Relaxed structures from a DFT study of interstitial F in amorphous Ga2O3

They can include metastable forms and reference structures, such as a clean host or a free molecule. Learned potentials proposed many of the starting structures, and made any amorphous part.

A periodic cell (FGa72O108, charge -1), relaxed in r2SCAN:
181
Lattice="12.9124 0 0 0 12.9124 0 0 0 12.9124" pbc="T T T"
Ga 10.256 6.534 0.045
O 4.124 6.934 0.195
O 4.387 3.178 0.321
Ga 7.738 1.933 0.633
Ga 0.337 3.327 0.693
O 0.429 8.837 0.76
O 11.377 3.401 0.935
Ga 8.2 11.865 0.869
O 0.937 1.633 0.958
O 7.432 10.217 0.971
O 9.247 5.145 1.095
O 7.02 0.31 1.208
Ga 0.92 10.538 1.245
O 2.731 10.953 1.286
Ga 7.433 5.065 1.37
O 11.484 6.271 1.417
Ga 0.435 6.447 1.368
Ga 10.844 0.348 1.549
O 0.179 12.217 1.582
O 9.314 1.491 1.705
O 6.896 3.301 1.684
O 1.081 4.661 1.728
Ga 4.139 9.814 1.679
O 9.892 11.647 1.717
Ga 3.676 12.551 1.7
O 4.468 5.107 1.883
Ga 5.029 3.219 2.078
Ga 4.726 7.043 2.108
O 5.614 8.758 2.142
Ga 10.667 4.6 2.25
O 4.78 1.266 2.301
O 3.152 8.273 2.268
O 6.841 6.443 2.398
O 5.038 11.445 2.403
Ga 0.72 0.813 2.709
Ga 6.324 0.088 2.92
Ga 6.854 9.904 2.942
O 11.714 1.001 3.008
O 2.541 0.191 3.061
O 0.515 7.122 3.11
O 0.979 10.113 3.201
O 7.668 11.635 3.266
Ga 1.766 8.464 3.407
Ga 9.432 10.97 3.421
Ga 8.977 1.884 3.502
O 9.545 3.624 3.478
Ga 0.809 4.275 3.533
O 11.971 4.857 3.649
O 8.629 9.301 3.61
O 1.2 2.499 3.708
O 4.231 3.251 3.793
O 7.229 1.508 3.904
Ga 3.793 1.373 3.994
O 9.788 6.321 4.005
O 4.68 6.61 4.005
Ga 11.766 6.755 4.043
Ga 6.513 6.446 4.194
Ga 3.852 4.983 4.341
O 11.135 8.515 4.367
Ga 1.523 11.34 4.488
O 10.871 11.296 4.523
O 5.285 0.167 4.601
O 2.021 5.226 4.572
O 0.545 12.895 4.616
O 5.948 10.042 4.712
Ga 11.546 0.253 4.808
O 7.185 4.832 4.779
Ga 9.038 4.795 4.776
Ga 9.244 7.957 4.792
O 9.753 0.881 4.865
O 3.167 10.647 4.997
O 2.175 8.077 5.201
Ga 4.82 11.409 5.203
O 7.332 7.646 5.312
Ga 11.727 9.881 5.428
Ga 1.182 1.778 5.454
O 2.93 1.103 5.593
Ga 6.617 1.254 5.679
O 12.242 1.867 5.723
O 12.49 6.462 5.829
O 0.502 10.491 5.843
Ga 1.421 6.542 5.854
O 4.721 4.991 6.023
Ga 6.277 3.96 6.247
Ga 6.39 8.996 6.177
O 7.793 2.739 6.265
O 9.894 4.526 6.395
Ga 2.952 9.3 6.432
O 5.28 2.319 6.457
O 9.83 7.375 6.503
Ga 9.382 0.538 6.647
O 7.628 0.039 6.689
O 1.794 2.937 6.817
O 4.641 8.618 6.91
O 10.986 12.54 6.902
Ga 11.187 5.733 6.971
O 5.059 11.849 6.996
Ga 3.51 2.05 7.189
O 7.462 10.035 7.244
Ga 11.768 2.553 7.305
O 2.169 5.729 7.321
O 11.694 9.426 7.284
Ga 8.697 3.663 7.581
O 12.295 4.282 7.615
O 7.21 4.902 7.618
Ga 3.953 5.353 7.627
O 9.967 2.033 7.727
O 1.491 8.39 7.741
Ga 0.629 10.096 7.679
O 2.499 10.668 7.659
Ga 6.718 11.719 7.83
Ga 1.226 4.251 8.011
Ga 10.505 8.208 7.964
O 3.098 0.639 8.349
O 3.831 3.66 8.363
Ga 3.857 11.632 8.497
Ga 11.831 12.728 8.52
O 12.554 1.546 8.66
O 10.837 6.428 8.689
O 4.893 6.4 8.752
O 6.774 8.074 8.787
Ga 4.94 8.544 8.817
Ga 6.734 6.154 8.868
O 0.029 11.329 9.014
Ga 7.882 9.617 9.171
O 5.127 10.35 9.181
O 7.917 11.54 9.23
F 5.86 0.123 9.285
O 9.213 3.825 9.358
O 9.612 8.874 9.351
Ga 1.778 7.82 9.46
Ga 9.874 1.873 9.677
O 1.413 3.546 9.658
O 10.544 0.081 9.818
O 1.144 6.181 9.759
O 8.098 1.442 9.899
Ga 9.774 5.519 9.913
Ga 2.597 0.758 10.119
Ga 4.274 3.66 10.137
O 3.498 8.235 10.122
O 6.077 4.013 10.195
O 8.035 6.163 10.2
O 3.196 11.912 10.314
Ga 0.085 2.484 10.404
O 0.649 8.929 10.529
Ga 7.32 12.69 10.607
Ga 12.888 10.637 10.749
O 3.825 1.98 10.766
O 11.155 2.592 10.828
Ga 7.32 2.875 10.812
O 0.978 0.957 11.029
Ga 1.54 5.078 11.136
O 8.192 9.772 11.11
O 3.44 4.884 11.298
Ga 9.853 8.977 11.262
O 11.065 10.54 11.285
O 6.121 8.17 11.548
Ga 10.388 12.24 11.49
O 10.482 5.242 11.572
O 6.156 11.577 11.617
Ga 4.319 11.484 11.672
Ga 7.333 6.812 11.813
O 11.207 7.839 11.847
Ga 4.272 8.149 11.796
O 0.45 3.762 11.873
O 6.494 1.603 11.957
Ga 0.1 8.051 12.067
O 8.681 12.494 12.055
O 8.633 2.973 12.212
Ga 6.723 9.858 12.221
O 0.81 11.348 12.171
Ga 4.703 1.629 12.35
Ga 10.397 3.53 12.272
O 0.98 6.473 12.503
O 8.818 7.599 12.518
O 4.457 9.843 12.591
Ga 0.409 0.169 12.731
O 11.406 0.364 12.676
O 6.483 5.421 12.684
O 3.897 0.048 12.804
Ga 4.512 5.092 12.876

A periodic cell (FGa72O108, charge -1), relaxed in HSE06:
181
Lattice="12.9124 0 0 0 12.9124 0 0 0 12.9124" pbc="T T T"
Ga 10.256 6.537 0.036
O 4.13 6.946 0.182
O 4.379 3.188 0.32
Ga 7.738 1.945 0.653
Ga 0.322 3.333 0.686
O 0.426 8.868 0.758
O 11.367 3.423 0.925
Ga 8.21 11.863 0.877
O 0.905 1.641 0.952
O 7.441 10.218 0.97
O 9.236 5.164 1.098
O 7.05 0.312 1.222
Ga 0.931 10.55 1.25
O 2.737 10.964 1.312
Ga 7.423 5.081 1.36
O 11.472 6.274 1.413
Ga 0.418 6.422 1.377
Ga 10.839 0.349 1.552
O 0.194 12.221 1.578
O 9.32 1.497 1.719
O 6.895 3.32 1.685
O 1.063 4.65 1.739
Ga 4.141 9.819 1.68
O 9.893 11.649 1.728
Ga 3.691 12.559 1.701
O 4.479 5.12 1.859
Ga 5.028 3.234 2.068
Ga 4.727 7.045 2.104
O 5.612 8.765 2.148
Ga 10.652 4.611 2.245
O 4.816 1.28 2.299
O 3.161 8.276 2.278
O 6.832 6.444 2.402
O 5.044 11.453 2.402
Ga 0.726 0.814 2.701
Ga 6.335 0.092 2.923
Ga 6.852 9.909 2.943
O 2.558 0.262 3.02
O 11.719 0.981 3.009
O 0.506 7.123 3.105
O 0.985 10.102 3.206
O 7.671 11.628 3.266
Ga 1.765 8.454 3.402
Ga 9.431 10.963 3.423
Ga 8.988 1.884 3.515
O 9.543 3.628 3.48
Ga 0.792 4.274 3.54
O 11.961 4.87 3.641
O 8.624 9.303 3.618
O 1.163 2.502 3.72
O 4.213 3.263 3.772
O 7.246 1.496 3.918
Ga 3.808 1.385 3.98
O 9.782 6.325 4.006
O 4.674 6.589 3.998
Ga 11.759 6.762 4.046
Ga 6.503 6.441 4.193
Ga 3.84 4.978 4.356
O 11.128 8.515 4.378
Ga 1.502 11.307 4.509
O 10.86 11.292 4.537
O 5.288 0.172 4.594
O 2.009 5.224 4.573
O 0.561 12.877 4.594
O 5.938 10.056 4.708
Ga 11.553 0.241 4.798
O 7.182 4.839 4.79
Ga 9.032 4.801 4.771
Ga 9.234 7.954 4.791
O 9.768 0.885 4.876
O 3.159 10.653 5.005
O 2.16 8.077 5.208
Ga 4.811 11.421 5.197
O 7.316 7.651 5.3
Ga 1.191 1.756 5.444
Ga 11.707 9.876 5.446
O 2.942 1.107 5.577
Ga 6.62 1.248 5.686
O 12.26 1.81 5.747
O 12.483 6.459 5.829
Ga 1.413 6.537 5.855
O 0.481 10.484 5.855
O 4.708 4.979 6.03
Ga 6.381 9.006 6.158
O 7.78 2.738 6.277
Ga 6.273 3.959 6.251
O 5.278 2.318 6.447
O 9.88 4.528 6.389
Ga 2.949 9.301 6.435
O 9.822 7.378 6.496
Ga 9.383 0.519 6.649
O 7.628 0.034 6.694
O 1.801 2.908 6.812
O 4.64 8.629 6.905
O 10.971 12.518 6.924
Ga 11.187 5.711 6.963
O 5.057 11.866 6.984
Ga 3.517 2.036 7.182
O 7.452 10.024 7.238
Ga 11.762 2.523 7.305
O 2.153 5.711 7.319
O 11.695 9.408 7.291
Ga 8.693 3.661 7.576
O 12.296 4.255 7.573
O 7.205 4.898 7.62
Ga 3.94 5.342 7.633
O 2.494 10.678 7.649
O 9.963 2.019 7.726
Ga 0.627 10.094 7.686
O 1.508 8.405 7.76
Ga 6.704 11.701 7.829
Ga 1.221 4.218 7.981
Ga 10.509 8.188 7.956
O 3.107 0.639 8.355
O 3.82 3.652 8.368
Ga 3.851 11.642 8.483
Ga 11.82 12.718 8.531
O 12.54 1.537 8.671
O 4.897 6.4 8.728
O 10.829 6.407 8.673
Ga 6.731 6.167 8.846
O 6.769 8.081 8.802
Ga 4.948 8.566 8.805
O 0.021 11.32 9.016
O 5.139 10.373 9.137
Ga 7.898 9.609 9.159
O 7.921 11.523 9.214
F 5.888 0.126 9.291
O 9.226 3.818 9.341
O 9.618 8.854 9.342
Ga 1.801 7.848 9.481
O 1.376 3.577 9.649
Ga 9.875 1.871 9.678
O 10.545 0.082 9.832
O 1.162 6.225 9.794
O 8.109 1.431 9.933
Ga 9.761 5.511 9.903
Ga 2.605 0.751 10.126
Ga 4.274 3.651 10.138
O 3.531 8.25 10.117
O 6.072 3.979 10.205
O 8.024 6.157 10.183
O 3.219 11.915 10.314
Ga 0.084 2.49 10.407
O 0.674 8.942 10.557
Ga 7.341 12.661 10.595
O 3.822 1.976 10.773
O 11.152 2.594 10.831
Ga 7.306 2.849 10.836
Ga 12.899 10.639 10.756
O 0.987 0.972 11.028
Ga 1.541 5.087 11.134
O 8.216 9.769 11.095
Ga 9.873 8.975 11.249
O 3.439 4.875 11.295
O 11.076 10.539 11.277
Ga 10.392 12.232 11.495
O 10.46 5.245 11.564
O 6.136 8.19 11.567
O 6.165 11.56 11.605
Ga 4.33 11.49 11.68
Ga 7.339 6.819 11.796
Ga 4.29 8.17 11.799
O 0.458 3.769 11.873
O 11.218 7.842 11.851
O 6.488 1.613 11.998
Ga 0.109 8.055 12.083
O 8.685 12.462 12.054
O 8.629 2.973 12.223
Ga 6.763 9.862 12.215
O 0.815 11.371 12.164
Ga 10.387 3.536 12.264
Ga 4.699 1.64 12.359
O 0.973 6.476 12.528
O 8.827 7.598 12.492
O 4.434 9.854 12.595
Ga 0.403 0.176 12.731
O 11.401 0.35 12.685
O 6.483 5.441 12.674
O 3.917 0.049 12.809
Ga 4.514 5.103 12.865
